Relaxed surfaces of InAl2As3 (Cc)

Miller indices refer to the conventional cell with roughly a = 7.1 Å, b = 12.3 Å, c = 7.1 Å, beta = 109.3°. A slab's termination, or an adsorbate's site, needn't be the most stable one. Unless it was free, the lattice is the bulk crystal's, which may come from another functional.

A (010) slab with O added as an adsorbate (8 Al, 12 As, 4 In and 1 O atoms), relaxed in r2SCAN+rVV10 with the first 16 atoms held:
25
Lattice="7.0895 0 0 -2.3506 6.6928 0 0 0 24.6223" pbc="T T F"
As 5.943 0.681 5.714
As 1.36 4.204 5.768
In -0.924 3.164 6.428
Al 1.472 6.508 6.45
Al 6.996 0.06 7.847
As 2.22 0.943 7.868
Al 2.281 3.426 7.907
As 4.582 4.304 8.155
As 5.92 0.968 9.882
In 3.464 0.058 10.045
As 1.109 4.113 9.992
Al 5.833 3.409 10.096
Al 2.288 3.409 12.026
In 7.009 0.058 12.078
As 4.654 4.113 12.13
As 2.375 0.968 12.241
As 1.142 4.306 14.005
Al -1.155 3.461 14.112
Al 3.435 0.09 14.306
As 5.763 0.963 14.312
O 5.177 4.589 15.263
Al -2.182 6.337 15.769
In 2.374 3.093 15.997
As 2.323 0.541 16.448
As 4.448 4.314 17.086

A (010) slab with O added as an adsorbate (8 Al, 12 As, 4 In and 1 O atoms), relaxed in r2SCAN+rVV10 with the first 16 atoms held:
25
Lattice="7.0895 0 0 -2.3506 6.6928 0 0 0 24.6223" pbc="T T F"
As 5.943 0.681 5.714
As 1.36 4.204 5.768
In -0.924 3.164 6.428
Al 1.472 6.508 6.45
Al 6.996 0.06 7.847
As 2.22 0.943 7.868
Al 2.281 3.426 7.907
As 4.582 4.304 8.155
As 5.92 0.968 9.882
In 3.464 0.058 10.045
As 1.109 4.113 9.992
Al 5.833 3.409 10.096
Al 2.288 3.409 12.026
In 7.009 0.058 12.078
As 4.654 4.113 12.13
As 2.375 0.968 12.241
As 1.107 4.247 14.023
As 5.613 1.051 14.085
Al 5.843 3.497 14.215
Al 3.398 0.012 14.281
O 6.329 0.638 15.666
In 2.705 3.101 15.794
Al -1.803 6.34 16.097
As 2.696 0.598 16.538
As 5.065 3.99 16.467

A (010) slab (8 Al, 12 As and 4 In atoms), relaxed in r2SCAN+rVV10 with the first 16 atoms held:
24
Lattice="7.0895 0 0 -2.3506 6.6928 0 0 0 24.6223" pbc="T T F"
As 5.943 0.681 5.714
As 1.36 4.204 5.768
In -0.924 3.164 6.428
Al 1.472 6.508 6.45
Al 6.996 0.06 7.847
As 2.22 0.943 7.868
Al 2.281 3.426 7.907
As 4.582 4.304 8.155
As 5.92 0.968 9.882
In 3.464 0.058 10.045
As 1.109 4.113 9.992
Al 5.833 3.409 10.096
Al 2.288 3.409 12.026
In 7.009 0.058 12.078
As 4.654 4.113 12.13
As 2.375 0.968 12.241
As 1.037 4.304 13.965
Al 5.828 3.422 14.211
Al 3.446 0.059 14.277
As 5.76 0.939 14.251
In 2.618 3.169 15.695
Al -2.088 6.507 15.685
As 2.388 0.685 16.406
As 4.909 4.196 16.356

A (010) slab with S added as an adsorbate (8 Al, 12 As, 4 In and 1 S atoms), relaxed in r2SCAN+rVV10 with the first 16 atoms held:
25
Lattice="7.0895 0 0 -2.3506 6.6928 0 0 0 24.6223" pbc="T T F"
As 5.943 0.681 5.714
As 1.36 4.204 5.768
In -0.924 3.164 6.428
Al 1.472 6.508 6.45
Al 6.996 0.06 7.847
As 2.22 0.943 7.868
Al 2.281 3.426 7.907
As 4.582 4.304 8.155
As 5.92 0.968 9.882
In 3.464 0.058 10.045
As 1.109 4.113 9.992
Al 5.833 3.409 10.096
Al 2.288 3.409 12.026
In 7.009 0.058 12.078
As 4.654 4.113 12.13
As 2.375 0.968 12.241
As 1.111 4.243 14.037
Al 5.852 3.382 14.12
As 5.697 0.89 14.2
Al 3.343 0.024 14.314
In 2.749 3.121 15.836
Al 0.065 1.19 16.086
As 5.049 4.282 16.27
As 2.357 0.644 16.489
S -0.754 2.771 17.428

A (010) slab with S added as an adsorbate (8 Al, 12 As, 4 In and 1 S atoms), relaxed in r2SCAN+rVV10 with the first 16 atoms held:
25
Lattice="7.0895 0 0 -2.3506 6.6928 0 0 0 24.6223" pbc="T T F"
As 5.943 0.681 5.714
As 1.36 4.204 5.768
In -0.924 3.164 6.428
Al 1.472 6.508 6.45
Al 6.996 0.06 7.847
As 2.22 0.943 7.868
Al 2.281 3.426 7.907
As 4.582 4.304 8.155
As 5.92 0.968 9.882
In 3.464 0.058 10.045
As 1.109 4.113 9.992
Al 5.833 3.409 10.096
Al 2.288 3.409 12.026
In 7.009 0.058 12.078
As 4.654 4.113 12.13
As 2.375 0.968 12.241
As 1.05 4.386 13.944
Al 5.863 3.341 14.119
As 5.802 0.874 14.249
Al 3.424 0.16 14.33
In 2.362 3.372 15.944
Al -2.088 6.557 15.862
As -1.337 4.287 16.358
As 2.422 0.851 16.501
S 3.707 5.08 17.245

A (010) slab with S added as an adsorbate (8 Al, 12 As, 4 In and 1 S atoms), relaxed in r2SCAN+rVV10 with the first 16 atoms held:
25
Lattice="7.0895 0 0 -2.3506 6.6928 0 0 0 24.6223" pbc="T T F"
As 5.943 0.681 5.714
As 1.36 4.204 5.768
In -0.924 3.164 6.428
Al 1.472 6.508 6.45
Al 6.996 0.06 7.847
As 2.22 0.943 7.868
Al 2.281 3.426 7.907
As 4.582 4.304 8.155
As 5.92 0.968 9.882
In 3.464 0.058 10.045
As 1.109 4.113 9.992
Al 5.833 3.409 10.096
Al 2.288 3.409 12.026
In 7.009 0.058 12.078
As 4.654 4.113 12.13
As 2.375 0.968 12.241
As 1.051 4.362 13.934
Al 5.844 3.396 14.123
Al 3.46 0.137 14.314
As 5.838 0.901 14.304
Al -1.988 6.468 15.789
In 1.494 3.009 16.11
As 4.746 4.1 16.198
As 2.466 0.655 16.519
S -0.561 3.477 17.48

A (010) slab (8 Al, 12 As and 4 In atoms), relaxed in r2SCAN+rVV10 with the first 16 atoms held:
24
Lattice="7.0895 0 0 -2.3506 6.6928 0 0 0 24.6223" pbc="T T F"
As 5.943 0.681 5.714
As 1.36 4.204 5.768
In -0.924 3.164 6.428
Al 1.472 6.508 6.45
Al 6.996 0.06 7.847
As 2.22 0.943 7.868
Al 2.281 3.426 7.907
As 4.582 4.304 8.155
As 5.92 0.968 9.882
In 3.464 0.058 10.045
As 1.109 4.113 9.992
Al 5.833 3.409 10.096
Al 2.288 3.409 12.026
In 7.009 0.058 12.078
As 4.654 4.113 12.13
As 2.375 0.968 12.241
As 5.597 0.879 14.113
Al -1.164 3.396 14.095
As 1.235 4.25 14.105
Al 3.235 0.031 14.336
In 3.034 3.012 15.85
Al -0.231 1.584 16.01
As 2.016 0.708 16.459
As 5.5 3.714 16.496
